Relaxed structures from a DFT study of an adlayer of Cp on Pt(111)

They can include metastable forms and reference structures, such as a clean host or a free molecule. Learned potentials proposed many of the starting structures, and made any amorphous part.

A slab (C35H35Pt100), relaxed in rev-vdW-DF2 with the first 50 atoms held:
170
Lattice="13.9799 0 0 -6.99 12.107 0 0 0 25" pbc="T T F"
Pt 0 0 6
Pt 2.796 0 6
Pt 5.592 0 6
Pt 8.388 0 6
Pt 11.184 0 6
Pt -1.398 2.421 6
Pt 1.398 2.421 6
Pt 4.194 2.421 6
Pt 6.99 2.421 6
Pt 9.786 2.421 6
Pt -2.796 4.843 6
Pt 0 4.843 6
Pt 2.796 4.843 6
Pt 5.592 4.843 6
Pt 8.388 4.843 6
Pt -4.194 7.264 6
Pt -1.398 7.264 6
Pt 1.398 7.264 6
Pt 4.194 7.264 6
Pt 6.99 7.264 6
Pt -5.592 9.686 6
Pt -2.796 9.686 6
Pt 0 9.686 6
Pt 2.796 9.686 6
Pt 5.592 9.686 6
Pt 0 1.614 8.283
Pt 2.796 1.614 8.283
Pt 5.592 1.614 8.283
Pt 8.388 1.614 8.283
Pt 11.184 1.614 8.283
Pt -1.398 4.036 8.283
Pt 1.398 4.036 8.283
Pt 4.194 4.036 8.283
Pt 6.99 4.036 8.283
Pt 9.786 4.036 8.283
Pt -2.796 6.457 8.283
Pt 0 6.457 8.283
Pt 2.796 6.457 8.283
Pt 5.592 6.457 8.283
Pt 8.388 6.457 8.283
Pt -4.194 8.878 8.283
Pt -1.398 8.878 8.283
Pt 1.398 8.878 8.283
Pt 4.194 8.878 8.283
Pt 6.99 8.878 8.283
Pt -5.592 11.3 8.283
Pt -2.796 11.3 8.283
Pt 0 11.3 8.283
Pt 2.796 11.3 8.283
Pt 5.592 11.3 8.283
Pt 1.408 0.845 10.531
Pt 7.015 0.787 10.504
Pt 9.823 0.8 10.528
Pt 12.597 0.808 10.538
Pt 5.584 3.232 10.543
Pt 1.41 5.658 10.542
Pt 5.566 8.022 10.529
Pt -0.007 8.079 10.536
Pt 1.387 10.454 10.546
Pt 7.021 10.472 10.535
Pt 4.212 0.83 10.552
Pt 2.818 3.245 10.598
Pt 0.013 3.271 10.563
Pt 8.435 3.252 10.569
Pt 11.18 3.26 10.597
Pt 6.958 5.611 10.566
Pt -1.409 5.684 10.598
Pt 9.782 5.653 10.552
Pt -2.818 8.082 10.574
Pt 2.836 8.092 10.618
Pt 8.39 8.074 10.601
Pt -4.184 10.464 10.576
Pt -1.407 10.503 10.639
Pt 4.203 10.488 10.552
Pt 4.178 5.646 10.72
Pt 7.081 2.393 12.712
Pt -1.364 2.475 12.796
Pt 6.932 7.226 12.782
Pt 1.426 7.304 12.779
Pt 5.64 9.58 12.76
Pt -6.903 12.087 12.818
Pt -4.202 12.067 12.759
Pt 1.395 12.064 12.757
Pt 5.611 0.068 12.913
Pt 1.333 2.389 12.937
Pt 4.044 2.428 12.945
Pt 8.338 4.82 12.936
Pt -0.101 4.986 12.926
Pt 9.737 7.197 12.907
Pt -1.435 7.38 12.896
Pt 4.408 12.037 12.866
Pt 9.844 2.284 12.964
Pt 11.154 4.812 12.976
Pt 2.65 4.855 12.994
Pt -2.85 9.722 12.984
Pt 0.043 9.696 12.967
Pt 2.806 9.726 12.99
Pt 8.358 9.674 13.038
Pt 5.596 4.708 13.055
Pt 4.194 7.191 13.162
C 6.68 2.29 14.724
C 5.791 1.081 14.798
C 9.834 1.173 14.833
C 9.694 6.369 14.815
C -1.391 8.182 14.816
C 1.951 12.066 14.751
C 11.197 0.632 14.938
C 5.847 3.523 14.895
C 1.743 4.412 14.851
C 2.797 10.821 14.853
C 4.18 11.314 14.936
C 4.442 1.611 14.982
C 1.468 2.93 14.994
C 4.482 3.033 15.045
C 0.396 5.033 15.016
C 10.827 5.397 15.016
C 8.486 5.502 14.976
C -2.538 9.127 15.027
C -0.197 9.065 15.014
C -5.702 10.073 15.113
H 7.542 6.004 15.179
H 4.803 8.476 15.242
H 5.018 10.694 15.249
H 1.288 0.232 15.311
H 3.622 0.98 15.324
H 12.051 1.226 15.257
H 7.622 2.239 15.269
H -2.196 5.804 15.328
H 0.361 6.079 15.335
C 4.301 7.495 15.282
H 0.73 8.562 15.269
H -3.48 8.687 15.342
H -4.625 10.001 15.306
H 6.099 0.256 15.44
H 2.247 2.29 15.402
H 1.047 12.091 15.361
H 9.547 1.965 15.53
H 3.727 3.662 15.49
H 2.494 4.869 15.52
H 9.698 7.224 15.513
H -1.395 7.309 15.492
H 6.185 4.296 15.587
H 2.175 8.153 15.633
H 2.49 10.059 15.581
C -6.181 11.402 15.584
C 0.179 2.822 15.668
C -0.42 4.044 15.716
C 10.264 4.311 15.821
C 8.906 4.394 15.828
H 7.576 8.026 15.807
H 6.119 6.32 15.949
C 2.98 7.508 15.941
C 7.483 9.104 15.896
C -0.655 10.143 15.891
C -2.014 10.203 15.87
H -0.202 1.896 16.094
C 5.062 6.507 16.074
H -1.353 4.262 16.216
H 10.846 3.53 16.309
H 8.231 3.727 16.361
H -2.64 10.936 16.383
H 0.011 10.793 16.459
C 6.888 11.205 16.59
C 6.674 9.783 16.766
C 2.963 6.623 16.978
C 4.274 5.997 17.064
H 6.41 11.978 17.193
H 5.989 9.333 17.486
H 2.124 6.424 17.645
H 4.58 5.279 17.825

A slab (C35H35Pt100), relaxed in rev-vdW-DF2 with the first 50 atoms held:
170
Lattice="13.9799 0 0 -6.99 12.107 0 0 0 25" pbc="T T F"
Pt 0 0 6
Pt 2.796 0 6
Pt 5.592 0 6
Pt 8.388 0 6
Pt 11.184 0 6
Pt -1.398 2.421 6
Pt 1.398 2.421 6
Pt 4.194 2.421 6
Pt 6.99 2.421 6
Pt 9.786 2.421 6
Pt -2.796 4.843 6
Pt 0 4.843 6
Pt 2.796 4.843 6
Pt 5.592 4.843 6
Pt 8.388 4.843 6
Pt -4.194 7.264 6
Pt -1.398 7.264 6
Pt 1.398 7.264 6
Pt 4.194 7.264 6
Pt 6.99 7.264 6
Pt -5.592 9.686 6
Pt -2.796 9.686 6
Pt 0 9.686 6
Pt 2.796 9.686 6
Pt 5.592 9.686 6
Pt 0 1.614 8.283
Pt 2.796 1.614 8.283
Pt 5.592 1.614 8.283
Pt 8.388 1.614 8.283
Pt 11.184 1.614 8.283
Pt -1.398 4.036 8.283
Pt 1.398 4.036 8.283
Pt 4.194 4.036 8.283
Pt 6.99 4.036 8.283
Pt 9.786 4.036 8.283
Pt -2.796 6.457 8.283
Pt 0 6.457 8.283
Pt 2.796 6.457 8.283
Pt 5.592 6.457 8.283
Pt 8.388 6.457 8.283
Pt -4.194 8.878 8.283
Pt -1.398 8.878 8.283
Pt 1.398 8.878 8.283
Pt 4.194 8.878 8.283
Pt 6.99 8.878 8.283
Pt -5.592 11.3 8.283
Pt -2.796 11.3 8.283
Pt 0 11.3 8.283
Pt 2.796 11.3 8.283
Pt 5.592 11.3 8.283
Pt 0.031 3.227 10.542
Pt 9.764 5.615 10.523
Pt 4.159 5.696 10.511
Pt -2.811 8.063 10.497
Pt 0.005 8.091 10.542
Pt 8.367 8.097 10.532
Pt 4.206 10.484 10.524
Pt 7.011 10.502 10.528
Pt 1.442 0.804 10.573
Pt 4.193 0.806 10.597
Pt 7.031 0.796 10.578
Pt 9.825 0.781 10.562
Pt 12.642 0.823 10.618
Pt 2.817 3.22 10.574
Pt 5.586 3.199 10.556
Pt 8.358 3.211 10.583
Pt 11.218 3.216 10.602
Pt -1.4 5.595 10.574
Pt 7.001 5.643 10.553
Pt 1.361 5.691 10.577
Pt 5.595 8.017 10.609
Pt -4.164 10.485 10.637
Pt -1.374 10.482 10.554
Pt 1.408 10.482 10.597
Pt 2.791 8.092 10.692
Pt 5.476 4.892 12.712
Pt -1.48 7.21 12.715
Pt 9.742 7.307 12.74
Pt 9.787 2.354 12.789
Pt 2.792 4.918 12.765
Pt 5.629 9.641 12.754
Pt -1.423 12.098 12.811
Pt 11.381 0.011 12.907
Pt 1.429 2.423 12.866
Pt 8.177 4.652 12.917
Pt -0.013 4.883 12.939
Pt 10.954 4.892 12.938
Pt -2.72 9.628 12.918
Pt 0.116 9.812 12.946
Pt -6.838 12.039 12.922
Pt 8.431 0.057 12.967
Pt 6.896 2.269 13.004
Pt -1.415 2.47 12.966
Pt 4.159 2.474 13.014
Pt 7.021 7.221 12.991
Pt 1.272 7.328 13.013
Pt 8.368 9.617 12.954
Pt 2.909 9.818 12.98
Pt -4.102 12.066 12.994
Pt 4.159 7.313 13.113
C 9.49 6.841 14.738
C -1.331 7.628 14.72
C 0.86 2.779 14.85
C 10.08 5.457 14.828
C -1.903 9.009 14.796
C -6.151 11.557 14.833
C -0.532 2.261 14.937
H 4.894 4.09 14.925
C 0.722 4.249 14.93
C 7.992 6.747 14.858
C 0.167 7.692 14.884
C 3.049 10.801 14.851
C 6.288 2.341 15.045
C -1.449 3.35 14.991
C -0.662 4.59 14.988
C 8.92 4.559 14.969
C 7.708 5.313 14.983
C 0.444 9.117 15.045
C -0.751 9.889 14.984
C 7.895 10.069 15.018
C 4.255 11.674 14.999
C 1.903 11.775 15.002
C -4.717 11.988 15.04
C 4.944 3.004 15.061
C 3.907 7.361 15.233
H 2.881 7.766 15.227
H 6.966 9.535 15.23
H 13.222 1.282 15.328
H 9.025 3.533 15.319
H 1.522 4.898 15.282
H 6.743 4.962 15.34
H -1.887 6.896 15.306
H -3.997 7.613 15.328
H -0.87 10.919 15.318
H 5.199 11.206 15.294
H 2.491 0.898 15.358
H 7.113 2.994 15.36
H 11.525 3.293 15.396
H -1.029 5.497 15.442
H 0.977 11.384 15.411
H 1.597 2.323 15.511
H 7.466 7.426 15.539
H -2.763 9.154 15.451
H 1.375 9.455 15.475
H 3.059 9.945 15.549
H -6.854 12.016 15.549
H 3.372 5.196 15.647
H 10.893 5.321 15.554
H 0.653 6.993 15.578
C 10.796 0.75 15.737
C 9.441 0.834 15.698
H 5.04 9.255 15.782
C 3.993 6.048 15.907
C -4.945 9.854 15.907
C -4.135 10.946 15.883
C 6.139 1.223 15.981
C 4.873 8.202 15.977
H 8.836 1.622 16.144
C 4.181 2.389 16.084
H 11.449 1.452 16.244
H 6.934 0.549 16.279
H -3.181 11.049 16.395
H 3.224 2.749 16.456
H -4.778 8.945 16.484
C 4.913 1.309 16.62
C 4.914 6.11 16.913
C 5.458 7.457 16.959
H 4.581 0.672 17.44
H 5.182 5.297 17.589
H 6.195 7.811 17.682

A slab (C40H40Pt100), relaxed in rev-vdW-DF2 with the first 50 atoms held:
180
Lattice="13.9799 0 0 -6.99 12.107 0 0 0 25" pbc="T T F"
Pt 0 0 6
Pt 2.796 0 6
Pt 5.592 0 6
Pt 8.388 0 6
Pt 11.184 0 6
Pt -1.398 2.421 6
Pt 1.398 2.421 6
Pt 4.194 2.421 6
Pt 6.99 2.421 6
Pt 9.786 2.421 6
Pt -2.796 4.843 6
Pt 0 4.843 6
Pt 2.796 4.843 6
Pt 5.592 4.843 6
Pt 8.388 4.843 6
Pt -4.194 7.264 6
Pt -1.398 7.264 6
Pt 1.398 7.264 6
Pt 4.194 7.264 6
Pt 6.99 7.264 6
Pt -5.592 9.686 6
Pt -2.796 9.686 6
Pt 0 9.686 6
Pt 2.796 9.686 6
Pt 5.592 9.686 6
Pt 0 1.614 8.283
Pt 2.796 1.614 8.283
Pt 5.592 1.614 8.283
Pt 8.388 1.614 8.283
Pt 11.184 1.614 8.283
Pt -1.398 4.036 8.283
Pt 1.398 4.036 8.283
Pt 4.194 4.036 8.283
Pt 6.99 4.036 8.283
Pt 9.786 4.036 8.283
Pt -2.796 6.457 8.283
Pt 0 6.457 8.283
Pt 2.796 6.457 8.283
Pt 5.592 6.457 8.283
Pt 8.388 6.457 8.283
Pt -4.194 8.878 8.283
Pt -1.398 8.878 8.283
Pt 1.398 8.878 8.283
Pt 4.194 8.878 8.283
Pt 6.99 8.878 8.283
Pt -5.592 11.3 8.283
Pt -2.796 11.3 8.283
Pt 0 11.3 8.283
Pt 2.796 11.3 8.283
Pt 5.592 11.3 8.283
Pt 1.366 0.82 10.494
Pt 4.193 0.791 10.453
Pt 7.062 0.772 10.52
Pt 12.555 0.799 10.493
Pt 2.732 3.235 10.503
Pt 5.598 3.254 10.5
Pt 1.366 5.657 10.542
Pt 9.757 5.694 10.543
Pt 8.397 8.092 10.547
Pt 4.196 10.43 10.54
Pt -1.337 10.466 10.534
Pt 9.766 0.793 10.617
Pt -0.032 3.21 10.632
Pt 8.434 3.265 10.592
Pt 11.165 3.251 10.624
Pt -1.414 5.625 10.581
Pt 4.24 5.663 10.627
Pt 5.623 8.016 10.618
Pt -2.707 8.091 10.572
Pt 0.06 8.086 10.617
Pt -4.194 10.435 10.592
Pt 6.984 10.425 10.586
Pt 6.988 5.635 10.673
Pt 2.832 8.024 10.661
Pt 1.454 10.465 10.688
Pt 2.749 0.052 12.698
Pt 5.595 0.112 12.677
Pt 4.09 2.38 12.68
Pt 6.954 2.401 12.701
Pt 2.795 4.796 12.73
Pt 4.257 11.998 12.745
Pt 6.982 12.063 12.727
Pt -4.117 7.54 12.756
Pt 12.535 2.314 12.912
Pt -0.088 4.713 12.893
Pt 10.978 5.052 12.933
Pt 1.485 7.239 12.944
Pt -1.365 7.269 12.9
Pt 5.601 9.6 12.944
Pt 9.766 2.548 12.98
Pt 8.164 4.816 13.027
Pt 7.201 7.371 12.99
Pt 0.093 9.727 13.012
Pt -2.713 9.896 12.987
Pt 1.351 2.349 13.088
Pt 4.422 7.105 13.142
Pt 2.857 9.607 13.056
Pt 5.449 4.635 13.164
Pt -5.52 9.892 13.223
Pt 8.454 0.069 13.262
C 9.655 7.077 14.741
C -1.371 12.081 14.729
C 11.263 0.34 14.752
C 11.901 1.69 14.83
H 4.324 2.98 14.794
C 0.857 4.989 14.843
C 10.158 5.668 14.843
C -0.552 5.231 14.9
C 1.551 6.265 14.874
C -0.786 6.702 14.867
C 8.156 7.059 14.881
C 0.575 7.292 14.949
C 4.946 9.168 14.871
C -2.08 10.773 14.879
C 9.79 0.487 14.967
H 0.753 0.904 14.989
C 10.793 2.615 15.025
C 0.084 11.869 14.958
H 3.3 0.603 15.056
C 9.554 1.918 15.071
C 5.099 3.733 15.096
C 8.943 4.858 15.059
C 7.787 5.667 15.058
C 3.517 9.587 15.116
C -1.04 9.798 15.113
C 0.243 10.415 15.094
H 5.183 0.861 15.191
C 1.4 1.778 15.181
H 6.856 2.334 15.214
H 1.353 4.096 15.195
C 4.909 7.697 15.191
H -1.258 4.529 15.336
H 2.558 6.361 15.251
H -3.764 7.818 15.308
H 7.506 9.246 15.29
H 4.771 11.658 15.312
H 10.951 3.621 15.385
H 5.837 7.183 15.423
H 0.78 8.242 15.412
C -5.798 10.108 15.35
H 3.346 10.612 15.39
H 12.783 1.785 15.469
H 8.634 2.285 15.512
H 6.832 5.368 15.474
H -1.255 8.816 15.506
H 5.656 9.729 15.505
H 1.137 10.001 15.545
H -3.011 10.737 15.454
H 6.479 11.592 15.474
C 2.723 1.312 15.637
H 8.938 3.918 15.579
H -2.998 5.521 15.555
H -1.557 7.076 15.554
H 7.718 7.738 15.616
H 7.504 0.401 15.738
C 6.24 3.054 15.745
H 2.36 11.968 15.75
C 7.343 11.169 15.968
H 3.582 5.073 16.061
C 4.529 4.564 16.163
C 3.872 7.596 16.224
C 3.049 8.67 16.155
C 0.895 2.553 16.345
H -0.08 3.025 16.43
H -3.978 9.118 16.362
C -4.77 9.857 16.4
H 2.221 8.864 16.839
C 2.983 1.768 16.892
C 6.339 3.466 17.041
H 3.82 6.811 16.973
C -6.22 11.421 17.238
C 1.834 2.537 17.336
C 5.266 4.414 17.303
H 3.874 1.565 17.486
C -5.048 10.613 17.499
H 7.075 3.134 17.775
H 0.309 0.005 17.941
H 1.728 2.994 18.321
H 5.055 4.864 18.274
H -4.498 10.591 18.44

A slab (C40H40Pt100), relaxed in rev-vdW-DF2 with the first 50 atoms held:
180
Lattice="13.9799 0 0 -6.99 12.107 0 0 0 25" pbc="T T F"
Pt 0 0 6
Pt 2.796 0 6
Pt 5.592 0 6
Pt 8.388 0 6
Pt 11.184 0 6
Pt -1.398 2.421 6
Pt 1.398 2.421 6
Pt 4.194 2.421 6
Pt 6.99 2.421 6
Pt 9.786 2.421 6
Pt -2.796 4.843 6
Pt 0 4.843 6
Pt 2.796 4.843 6
Pt 5.592 4.843 6
Pt 8.388 4.843 6
Pt -4.194 7.264 6
Pt -1.398 7.264 6
Pt 1.398 7.264 6
Pt 4.194 7.264 6
Pt 6.99 7.264 6
Pt -5.592 9.686 6
Pt -2.796 9.686 6
Pt 0 9.686 6
Pt 2.796 9.686 6
Pt 5.592 9.686 6
Pt 0 1.614 8.283
Pt 2.796 1.614 8.283
Pt 5.592 1.614 8.283
Pt 8.388 1.614 8.283
Pt 11.184 1.614 8.283
Pt -1.398 4.036 8.283
Pt 1.398 4.036 8.283
Pt 4.194 4.036 8.283
Pt 6.99 4.036 8.283
Pt 9.786 4.036 8.283
Pt -2.796 6.457 8.283
Pt 0 6.457 8.283
Pt 2.796 6.457 8.283
Pt 5.592 6.457 8.283
Pt 8.388 6.457 8.283
Pt -4.194 8.878 8.283
Pt -1.398 8.878 8.283
Pt 1.398 8.878 8.283
Pt 4.194 8.878 8.283
Pt 6.99 8.878 8.283
Pt -5.592 11.3 8.283
Pt -2.796 11.3 8.283
Pt 0 11.3 8.283
Pt 2.796 11.3 8.283
Pt 5.592 11.3 8.283
Pt 1.403 0.833 10.489
Pt 4.223 0.795 10.454
Pt 7.066 0.793 10.528
Pt 12.574 0.823 10.481
Pt 2.744 3.22 10.504
Pt 5.605 3.277 10.507
Pt 1.345 5.641 10.547
Pt 5.587 8.04 10.535
Pt -1.348 10.449 10.541
Pt 4.197 10.469 10.49
Pt 7.061 10.456 10.512
Pt 9.758 0.813 10.597
Pt -0.037 3.214 10.619
Pt 8.433 3.283 10.584
Pt 11.152 3.268 10.635
Pt -1.444 5.641 10.593
Pt 4.222 5.651 10.636
Pt 9.735 5.717 10.575
Pt 2.79 8.016 10.617
Pt 0.014 8.068 10.634
Pt -4.17 10.415 10.584
Pt 6.974 5.667 10.691
Pt -2.777 8.063 10.68
Pt 8.389 8.076 10.697
Pt 1.44 10.461 10.679
Pt 2.822 0.033 12.683
Pt 5.642 0.104 12.678
Pt 4.149 2.385 12.701
Pt 6.978 2.473 12.712
Pt 2.742 4.694 12.742
Pt 5.717 9.746 12.703
Pt -6.933 12.102 12.705
Pt 4.27 12.053 12.701
Pt 12.531 2.312 12.917
Pt -0.169 4.68 12.886
Pt 2.981 9.624 12.941
Pt 9.743 2.554 13.006
Pt 8.19 4.933 13.046
Pt 10.933 5.048 12.954
Pt 1.316 7.148 12.958
Pt 4.088 7.064 13.004
Pt -1.459 7.257 12.984
Pt 6.853 7.34 13.001
Pt 0.144 9.669 13.016
Pt -2.692 9.841 12.992
Pt 1.384 2.322 13.089
Pt -4.309 7.495 13.081
Pt 8.479 0.038 13.226
Pt 5.477 4.672 13.255
Pt -5.468 9.899 13.278
C 11.32 0.292 14.729
C 5.449 9.4 14.7
C -1.25 12.025 14.72
C 11.895 1.669 14.825
C 0.723 4.816 14.849
C 5.996 8.012 14.84
C 3.959 9.36 14.837
C -1.953 10.718 14.845
H 0.827 0.801 14.942
H 4.345 3.038 14.858
C -0.659 5.142 14.912
C 10.179 5.535 14.87
C 1.497 6.032 14.895
C -0.806 6.624 14.924
C 9.853 0.358 14.953
H 3.401 0.578 14.99
C 10.738 2.537 15.035
C 0.595 7.133 14.993
C 4.823 7.165 15.046
C 0.203 11.81 14.951
C 9.541 1.779 15.093
H 6.887 2.398 15.136
C 8.813 4.928 15.074
C -4.034 6.989 15.141
C 3.657 7.969 15.082
C -0.912 9.735 15.08
C 0.371 10.353 15.087
H 5.303 0.793 15.207
C 1.457 1.677 15.179
C 5.117 3.772 15.213
H 1.172 3.893 15.177
H 4.87 11.612 15.247
H -1.395 4.458 15.321
H 2.515 5.979 15.252
H 5.964 10.156 15.277
H 8.741 3.889 15.373
H -3.17 7.589 15.428
H 7.864 9.163 15.416
C -5.554 10.108 15.428
H -2.868 10.705 15.443
H 12.768 1.797 15.471
H 10.827 3.526 15.45
H 4.912 6.19 15.51
H 6.81 7.849 15.55
H 0.836 8.06 15.5
H -1.136 8.759 15.484
H 1.267 9.921 15.534
H 3.482 10.094 15.495
C 2.805 1.251 15.597
H 8.622 2.123 15.557
H 10.952 5.16 15.562
H 2.731 7.694 15.557
H 7.616 0.34 15.736
H -1.511 7.007 15.672
H 2.459 11.759 15.682
C 6.271 3.035 15.769
H 6.711 11.607 15.797
C 8.106 5.845 15.961
C 8.794 7.008 16.054
H -3.645 9.145 16.225
C -6.379 11.115 16.171
C 0.947 2.404 16.375
C 4.543 4.446 16.406
H 3.578 4.948 16.439
C -4.423 9.882 16.37
H -0.045 2.831 16.499
H 7.179 5.599 16.474
H 8.547 7.831 16.72
C 3.075 1.688 16.856
C 6.377 3.257 17.108
C 1.91 2.404 17.342
H 3.985 1.502 17.425
C -5.861 11.322 17.41
C 5.287 4.131 17.507
C -4.639 10.555 17.533
H 7.128 2.842 17.781
H -6.281 11.973 18.174
H 1.809 2.833 18.34
H -4.017 10.497 18.426
H 5.059 4.419 18.534

A slab (C40H40Pt100), relaxed in rev-vdW-DF2 with the first 50 atoms held:
180
Lattice="13.9799 0 0 -6.99 12.107 0 0 0 25" pbc="T T F"
Pt 0 0 6
Pt 2.796 0 6
Pt 5.592 0 6
Pt 8.388 0 6
Pt 11.184 0 6
Pt -1.398 2.421 6
Pt 1.398 2.421 6
Pt 4.194 2.421 6
Pt 6.99 2.421 6
Pt 9.786 2.421 6
Pt -2.796 4.843 6
Pt 0 4.843 6
Pt 2.796 4.843 6
Pt 5.592 4.843 6
Pt 8.388 4.843 6
Pt -4.194 7.264 6
Pt -1.398 7.264 6
Pt 1.398 7.264 6
Pt 4.194 7.264 6
Pt 6.99 7.264 6
Pt -5.592 9.686 6
Pt -2.796 9.686 6
Pt 0 9.686 6
Pt 2.796 9.686 6
Pt 5.592 9.686 6
Pt 0 1.614 8.283
Pt 2.796 1.614 8.283
Pt 5.592 1.614 8.283
Pt 8.388 1.614 8.283
Pt 11.184 1.614 8.283
Pt -1.398 4.036 8.283
Pt 1.398 4.036 8.283
Pt 4.194 4.036 8.283
Pt 6.99 4.036 8.283
Pt 9.786 4.036 8.283
Pt -2.796 6.457 8.283
Pt 0 6.457 8.283
Pt 2.796 6.457 8.283
Pt 5.592 6.457 8.283
Pt 8.388 6.457 8.283
Pt -4.194 8.878 8.283
Pt -1.398 8.878 8.283
Pt 1.398 8.878 8.283
Pt 4.194 8.878 8.283
Pt 6.99 8.878 8.283
Pt -5.592 11.3 8.283
Pt -2.796 11.3 8.283
Pt 0 11.3 8.283
Pt 2.796 11.3 8.283
Pt 5.592 11.3 8.283
Pt 1.376 0.826 10.492
Pt 4.2 0.807 10.459
Pt 7.068 0.78 10.525
Pt 12.56 0.808 10.489
Pt 2.736 3.236 10.514
Pt 5.603 3.255 10.503
Pt 1.368 5.657 10.547
Pt 5.595 8.041 10.54
Pt 4.181 10.446 10.535
Pt -1.342 10.47 10.538
Pt 9.771 0.791 10.616
Pt -0.03 3.218 10.628
Pt 8.454 3.247 10.559
Pt 11.176 3.262 10.623
Pt -1.41 5.643 10.589
Pt 6.984 5.624 10.619
Pt 4.232 5.665 10.604
Pt 9.773 5.705 10.554
Pt -2.735 8.087 10.647
Pt 0.038 8.085 10.626
Pt 8.439 8.092 10.598
Pt -4.179 10.447 10.577
Pt 6.996 10.428 10.566
Pt 2.81 8.031 10.659
Pt 1.44 10.466 10.69
Pt 2.769 0.053 12.7
Pt 5.612 0.134 12.674
Pt 4.136 2.418 12.699
Pt 6.994 2.458 12.701
Pt 2.843 4.807 12.733
Pt 4.269 12.009 12.74
Pt 7 12.074 12.711
Pt 7.084 7.292 12.793
Pt 12.552 2.326 12.915
Pt -0.063 4.729 12.892
Pt 8.277 4.88 12.943
Pt 11.015 5.068 12.94
Pt -1.376 7.281 12.941
Pt 5.611 9.606 12.883
Pt 9.779 2.564 12.977
Pt 1.486 7.244 12.951
Pt -4.198 7.524 12.986
Pt 0.095 9.731 13.021
Pt -2.713 9.884 12.982
Pt 1.38 2.36 13.073
Pt 4.377 7.128 13.097
Pt 2.86 9.615 13.052
Pt 5.555 4.71 13.19
Pt -5.54 9.852 13.15
Pt 8.466 0.082 13.253
C 11.27 0.342 14.746
C -1.337 12.098 14.723
C 11.903 1.693 14.827
H 4.414 3.032 14.761
C 0.91 4.991 14.842
C 10.204 5.598 14.836
C 4.988 9.182 14.814
C -0.5 5.223 14.906
C 1.595 6.272 14.879
C -0.745 6.692 14.892
C -2.047 10.793 14.86
C 9.798 0.481 14.962
H 3.333 0.635 15.041
H 0.774 0.896 14.977
C 10.788 2.612 15.023
C 8.847 4.958 14.975
C 0.612 7.291 14.963
C 0.114 11.883 14.956
C 9.556 1.912 15.074
C 5.17 3.804 15.094
C -4.062 7.052 15.059
C 5 7.716 15.123
C 3.56 9.57 15.102
C -1.011 9.811 15.101
C 0.272 10.428 15.098
H 5.218 0.877 15.19
C 1.411 1.778 15.163
H 6.93 2.419 15.206
H 1.413 4.097 15.182
H 2.605 6.374 15.247
H 7.639 9.103 15.223
H 8.785 3.943 15.336
H -1.2 4.514 15.343
H 5.963 7.224 15.274
C -5.773 10.049 15.267
H 4.777 11.661 15.308
H 10.926 3.609 15.404
H -3.241 7.673 15.422
H 0.811 8.243 15.426
H 5.708 9.743 15.435
H 3.368 10.589 15.394
H -2.981 10.769 15.428
H 6.457 11.488 15.382
H 12.782 1.788 15.47
H 8.65 2.285 15.539
H -3.005 5.252 15.545
H -1.231 8.83 15.496
C 2.743 1.336 15.62
H -1.495 7.044 15.611
H 1.165 10.011 15.551
H 7.531 0.418 15.735
C 8.014 5.894 15.709
H 2.373 11.953 15.74
C 6.288 3.102 15.755
C 8.657 7.082 15.816
C 7.327 11.081 15.878
H 3.571 5.041 16.078
H 7.049 5.637 16.139
C 3.142 8.63 16.142
C 4.527 4.549 16.187
C 4.002 7.581 16.188
H -3.868 9.214 16.219
C 0.897 2.551 16.325
C -4.684 9.923 16.271
H -0.082 3.015 16.408
H 8.309 7.907 16.424
H 2.319 8.792 16.84
C 2.996 1.798 16.874
H 3.995 6.789 16.929
C 6.303 3.409 17.083
C -6.2 11.414 17.117
C 1.836 2.55 17.316
C 5.197 4.314 17.353
C -4.966 10.694 17.357
H 3.89 1.609 17.467
H 0.33 0.019 17.8
H 7 3.029 17.831
H 1.724 3.009 18.299
H 4.913 4.673 18.343
H -4.377 10.744 18.273
